Relaxed point defects in ZnMg4O5 (P-1)

Each is one defect in a periodic cell, named by the atoms that it adds and removes. Nearby atoms may have rearranged, and its site needn't be the most stable one. Unless it was free, the lattice is the bulk crystal's, which may come from another functional.

Br in place of one O atom (BrMg80O99Zn20, charge +1), relaxed in r2SCAN:
200
Lattice="-6.0239 9.6024 6.3621 -11.1915 1.8133 -6.36 -3.4428 -3.6303 12.7188" pbc="T T T"
Zn -11.209 2.541 -5.085
O -10.323 2.329 -3.149
Mg -12.05 1.287 -2.556
Mg -6.883 1.288 -2.555
Mg -11.213 4.127 -2.502
O -12.911 3.08 -1.912
O -7.735 3.094 -1.917
O -12.032 5.973 -1.908
Mg -9.464 2.064 -1.26
Zn -13.782 4.921 -1.271
O -11.212 1.058 -0.654
O -6.049 1.058 -0.653
O -14.652 6.763 -0.651
O -10.359 3.869 -0.614
Mg -7.75 0.005 -0.001
Mg -2.583 0.004 0.001
Mg -12.06 2.847 0.002
Mg -6.886 2.851 0.007
Mg -11.192 5.712 -0.003
Mg -15.49 8.553 0.003
O -13.757 1.823 0.619
O -8.589 1.831 0.627
O -3.434 1.825 0.626
O -12.897 4.65 0.645
O -12.025 7.536 0.626
O -7.73 4.644 0.661
O -16.337 10.342 0.656
Mg -14.652 3.639 1.239
Zn -10.33 0.787 1.263
Zn -5.166 0.791 1.276
Mg -9.476 3.631 1.267
Mg -4.317 3.635 1.268
Zn -13.77 6.495 1.274
Zn -8.598 6.499 1.277
Mg -12.915 9.337 1.265
O -12.08 -0.278 1.896
O -6.912 -0.26 1.91
O -1.751 -0.278 1.914
O -11.211 2.617 1.924
O -6.04 2.618 1.927
O -15.525 5.442 1.905
O -10.347 5.447 1.896
O -14.64 8.325 1.926
Mg -12.913 1.527 2.504
Mg -7.746 1.56 2.539
Mg -12.04 4.437 2.522
Mg -16.35 7.275 2.543
Mg -11.188 7.272 2.544
Mg -2.604 1.545 2.554
Mg -6.89 4.415 2.56
Mg -15.501 10.116 2.566
O -13.818 3.384 3.086
O -9.454 0.514 3.213
O -4.288 0.512 3.213
O -8.618 3.378 3.155
O -3.471 3.375 3.157
O -12.896 6.222 3.208
O -7.721 6.234 3.202
O -17.232 9.084 3.15
O -12.065 9.083 3.152
Mg -11.188 -0.542 3.763
Mg -6.01 -0.521 3.798
Mg -10.328 2.334 3.814
Mg -5.159 2.333 3.816
Mg -14.651 5.223 3.782
Mg -9.443 5.212 3.763
Mg -4.302 5.189 3.804
Mg -13.766 8.049 3.816
Mg -8.601 8.05 3.816
O -12.037 1.259 4.421
O -6.864 1.272 4.434
O -11.144 4.177 4.426
O -5.995 4.163 4.449
O -15.488 6.998 4.431
O -10.309 6.991 4.435
O -5.151 6.986 4.44
O -14.608 9.873 4.451
O -9.442 9.87 4.453
Zn -13.026 3.143 4.828
Mg -8.564 0.243 5.082
Mg -3.44 0.249 5.1
Mg -13.771 0.251 5.096
Zn -7.7 3.098 5.062
Mg -12.037 5.968 5.098
Mg -6.859 5.982 5.091
Zn -16.359 8.825 5.084
Zn -11.189 8.825 5.084
O -10.317 -0.83 5.676
O -5.184 -0.757 5.708
O -14.689 2.047 5.731
O -9.472 2.052 5.731
O -4.332 2.06 5.735
O -13.808 4.975 5.693
O -8.555 5.006 5.676
O -12.936 7.775 5.741
O -7.759 7.787 5.735
Mg -11.084 0.818 6.298
Mg -10.085 4.015 6.283
Mg -14.66 6.781 6.333
Mg -6.882 -1.817 6.367
Mg -6.025 1.035 6.362
Mg -15.501 3.89 6.361
Mg -5.16 3.896 6.359
Mg -9.453 6.792 6.357
O -12.893 -0.011 6.986
O -7.732 0.008 6.986
O -6.872 2.837 7.008
Br -12.078 2.895 6.977
O -16.329 5.726 6.987
O -5.993 5.726 6.987
O -11.146 5.751 6.982
O -15.482 8.552 7.012
O -10.305 8.559 7.016
Zn -4.311 -1.032 7.631
Mg -8.61 1.818 7.628
Mg -17.228 7.529 7.616
Mg -6.891 7.526 7.624
Mg -12.036 7.577 7.618
Zn -9.441 -1.077 7.659
Mg -14 1.67 7.703
Zn -7.697 4.688 7.655
Zn -13.033 4.919 7.715
O -11.212 -2.088 8.266
O -6.052 -2.084 8.274
O -15.581 0.763 8.314
O -10.336 0.79 8.295
O -5.188 0.802 8.277
O -14.691 3.623 8.285
O -9.472 3.625 8.28
O -8.612 6.506 8.279
O -13.814 6.572 8.307
Mg -12.055 -0.268 8.909
Mg -6.891 -0.262 8.901
Mg -16.406 2.605 8.941
Mg -6.032 2.597 8.917
Mg -15.541 5.456 8.921
Mg -10.325 5.452 8.905
Mg -14.649 8.326 8.925
Mg -9.473 8.302 8.926
Mg -11.104 2.558 9.153
O -12.941 1.544 9.525
O -7.764 1.559 9.516
O -16.379 7.267 9.503
O -11.208 7.268 9.508
O -8.591 -1.309 9.576
O -3.429 -1.292 9.568
O -17.216 4.41 9.58
O -12.031 4.416 9.595
O -6.857 4.412 9.577
Mg -5.158 -2.339 10.16
Mg -9.445 0.491 10.201
Mg -4.348 0.505 10.162
Mg -13.77 3.371 10.161
Mg -8.563 3.383 10.181
Mg -18.085 6.225 10.179
Mg -12.903 6.249 10.22
Mg -7.745 6.231 10.181
O -6.03 -0.546 10.791
O -5.136 2.345 10.804
O -14.62 5.173 10.796
O -9.452 5.165 10.803
O -8.585 8.05 10.81
O -18.912 8.052 10.812
O -13.737 8.058 10.813
O -10.266 2.339 10.877
Zn -6.89 1.293 11.45
Zn -15.487 6.981 11.442
Mg -7.748 -1.571 11.461
Zn -12.07 1.271 11.489
Mg -16.352 4.143 11.465
Mg -11.178 4.172 11.497
Mg -6.015 4.151 11.463
Zn -10.323 7.004 11.452
O -4.324 -2.567 12.076
O -8.627 0.24 12.104
O -12.922 3.134 12.065
O -7.752 3.14 12.077
O -17.239 5.942 12.097
O -12.071 5.961 12.111
O -6.907 5.956 12.093
Mg -5.21 -0.786 12.701
Mg -9.458 2.076 12.742
Mg -13.77 4.927 12.728
Mg -8.603 4.935 12.727
Mg -18.089 7.74 12.72
Mg -7.748 7.781 12.713
O -6.014 1.014 13.377
O -10.301 3.914 13.356
O -14.608 6.717 13.379
O -9.451 6.728 13.375
Zn -6.891 2.863 13.993
Mg -11.193 5.721 13.992
O -8.632 1.81 14.633
O -12.92 4.695 14.645
O -7.759 4.696 14.645
Mg -9.465 3.641 15.264
Mg -13.774 6.482 15.286
Mg -8.619 6.49 15.278
O -10.342 5.461 15.873
Zn -9.469 5.191 17.8

Br in place of one O atom (BrMg40O49Zn10, charge +1), loosely relaxed in HSE06:
100
Lattice="-0.8615 -7.5241 6.358 -8.6077 5.7078 0.001 -7.7489 -3.8953 -6.3613" pbc="T T T"
O -11.18 -2.065 -5.73
O -15.474 0.741 -5.722
Zn -7.76 -3.168 -5.096
Mg -12.058 -0.262 -5.098
O -9.502 -4.172 -4.457
O -12.927 1.554 -4.469
O -13.787 -1.278 -4.443
O -8.682 -1.32 -4.41
Mg -10.354 -2.343 -3.821
Mg -5.164 -2.337 -3.818
Mg -14.621 0.534 -3.841
Mg -9.505 0.52 -3.787
O -7.788 -6.225 -3.282
O -12.036 -3.387 -3.152
O -6.875 -3.385 -3.163
O -11.215 -0.513 -3.205
O -6.048 -0.535 -3.199
O -10.314 2.335 -3.151
Mg -9.51 -7.284 -2.563
Mg -13.763 -4.435 -2.599
Mg -8.622 -4.395 -2.585
Mg -12.038 1.314 -2.592
Mg -12.915 -1.558 -2.546
Mg -7.751 -1.583 -2.516
O -10.295 -5.454 -1.928
O -14.614 -2.635 -1.944
O -9.462 -2.622 -1.93
O -4.288 -2.607 -1.925
O -13.732 0.284 -1.941
O -8.575 0.258 -1.92
Zn -7 -6.466 -1.535
Zn -12.041 -6.516 -1.288
Mg -11.152 -3.659 -1.286
Mg -6.017 -3.65 -1.263
Mg -16.341 -3.638 -1.261
Zn -10.294 -0.793 -1.304
Mg -9.44 2.074 -1.267
Zn -5.181 -0.805 -1.241
O -12.895 -4.722 -0.69
O -7.785 -4.633 -0.672
O -6.04 1.047 -0.659
O -11.145 1.106 -0.687
O -8.658 -7.558 -0.636
O -12.054 -1.842 -0.636
O -6.917 -1.84 -0.617
O -10.337 3.885 -0.627
Mg -13.662 -3.074 -0.07
Mg -12.674 0.116 -0.08
Mg -10.367 -8.578 -0.018
Mg -14.642 -5.747 -0.01
Mg -9.465 -5.721 -0.005
Mg -8.638 -2.833 -0.021
Mg -3.429 -2.818 -0.004
Mg -7.747 -0.001 -0.01
Mg -2.576 0.003 0.014
Mg -6.885 2.842 -0.007
O -6.863 -9.611 0.623
Br -6.04 -6.727 0.619
O -10.31 -3.882 0.621
O -5.126 -3.855 0.615
O -9.46 -1.049 0.643
O -8.573 1.824 0.615
O -11.17 -6.784 0.651
O -4.283 -1.052 0.655
Mg -0.872 -2.078 1.235
Mg -7.966 -7.931 1.335
Zn -12.019 -4.961 1.28
Mg -11.197 -2.07 1.261
Mg -6.016 -2.041 1.256
Zn -10.288 0.794 1.288
Zn -5.159 0.788 1.271
Zn -7.008 -4.69 1.357
O -8.663 -5.98 1.919
O -3.448 -5.975 1.913
O -12.915 -3.102 1.925
O -2.595 -3.103 1.91
O -7.797 -3.032 1.943
O -6.909 -0.271 1.895
Mg -4.314 -4.158 2.529
Mg -7.729 1.534 2.503
Mg -9.507 -4.143 2.556
Mg -8.624 -1.278 2.563
Mg -3.451 -1.306 2.554
Mg -5.075 -7.046 2.784
O -5.187 -2.344 3.136
O -6.01 -5.192 3.225
O -10.35 -2.326 3.153
O -9.441 0.526 3.211
Mg -7.74 -6.234 3.79
Mg -2.541 -6.223 3.816
Mg -12.028 -3.393 3.836
Mg -6.884 -3.362 3.852
O -8.596 -4.431 4.427
O -3.445 -4.444 4.43
O -4.244 -7.262 4.508
O -7.717 -1.544 4.45
Mg -5.17 -5.442 5.126
Zn -9.465 -2.593 5.079
O -1.73 -6.459 5.719
O -6.051 -3.655 5.739

Br in place of one O atom (BrMg40O49Zn10, atomic moments summing to 0.6 μB), relaxed in HSE06:
100
Lattice="-0.8615 -7.5241 6.358 -8.6077 5.7078 0.001 -7.7489 -3.8953 -6.3613" pbc="T T T"
O -11.174 -2.067 -5.738
O -15.469 0.733 -5.724
Zn -7.757 -3.172 -5.102
Mg -12.057 -0.267 -5.103
O -9.504 -4.178 -4.462
O -12.929 1.545 -4.474
O -13.785 -1.282 -4.444
O -8.686 -1.324 -4.411
Mg -10.353 -2.35 -3.825
Mg -5.161 -2.342 -3.826
Mg -14.617 0.529 -3.843
Mg -9.5 0.515 -3.79
O -7.789 -6.227 -3.298
O -12.032 -3.392 -3.154
O -6.869 -3.391 -3.163
O -11.213 -0.519 -3.215
O -10.309 2.33 -3.153
Mg -9.505 -7.289 -2.569
Mg -13.76 -4.439 -2.605
Mg -8.617 -4.399 -2.59
Mg -12.036 1.309 -2.599
Mg -12.91 -1.565 -2.55
Mg -7.748 -1.589 -2.522
O -14.61 -2.64 -1.952
O -10.287 -5.457 -1.932
O -9.459 -2.629 -1.938
O -4.285 -2.614 -1.935
O -13.722 0.277 -1.942
O -8.568 0.254 -1.923
Zn -6.999 -6.472 -1.547
Zn -12.036 -6.522 -1.293
Mg -11.149 -3.663 -1.289
Mg -6.013 -3.657 -1.268
Mg -16.335 -3.642 -1.265
Zn -10.29 -0.797 -1.307
Mg -9.432 2.071 -1.274
Zn -5.18 -0.81 -1.245
O -12.891 -4.731 -0.7
O -7.781 -4.638 -0.676
O -6.039 1.047 -0.666
O -11.14 1.109 -0.698
O -8.658 -7.566 -0.637
O -12.056 -1.85 -0.638
O -6.918 -1.848 -0.621
O -10.339 3.877 -0.63
Mg -13.656 -3.084 -0.075
Mg -12.666 0.116 -0.088
Mg -10.363 -8.584 -0.025
Mg -14.639 -5.751 -0.014
Mg -9.46 -5.726 -0.01
Mg -8.634 -2.84 -0.025
Mg -3.429 -2.825 -0.01
Mg -7.742 -0.007 -0.015
Mg -2.572 -0.002 0.01
Mg -6.882 2.837 -0.011
O -6.854 -9.612 0.614
O -11.167 -6.794 0.649
Br -6.049 -6.717 0.609
O -10.303 -3.885 0.615
O -5.12 -3.861 0.606
O -9.455 -1.057 0.64
O -8.567 1.821 0.607
O -4.278 -1.059 0.652
Mg -0.872 -2.083 1.227
Mg -6.014 -2.045 1.248
Mg -7.97 -7.939 1.33
Zn -12.016 -4.966 1.274
Mg -11.196 -2.076 1.256
Zn -10.287 0.788 1.282
Zn -5.158 0.783 1.266
Zn -7.007 -4.69 1.352
O -8.661 -5.99 1.912
O -3.452 -5.984 1.907
O -12.913 -3.105 1.925
O -2.595 -3.106 1.907
O -7.795 -3.031 1.944
O -6.911 -0.276 1.891
Mg -4.311 -4.165 2.522
Mg -3.448 -1.311 2.55
Mg -7.727 1.53 2.498
Mg -9.502 -4.149 2.551
Mg -8.622 -1.283 2.56
Mg -5.073 -7.051 2.784
O -6.911 -8.065 3.147
O -10.351 -2.332 3.145
O -5.186 -2.348 3.125
O -6.006 -5.198 3.223
O -9.437 0.52 3.21
Mg -7.737 -6.24 3.783
Mg -2.54 -6.229 3.808
Mg -12.027 -3.399 3.831
Mg -6.88 -3.365 3.847
O -3.439 -4.451 4.42
O -8.589 -4.437 4.418
O -7.709 -1.546 4.446
O -4.236 -7.266 4.507
Mg -5.165 -5.446 5.12
Zn -9.461 -2.598 5.074
O -1.728 -6.462 5.709
O -6.052 -3.662 5.737
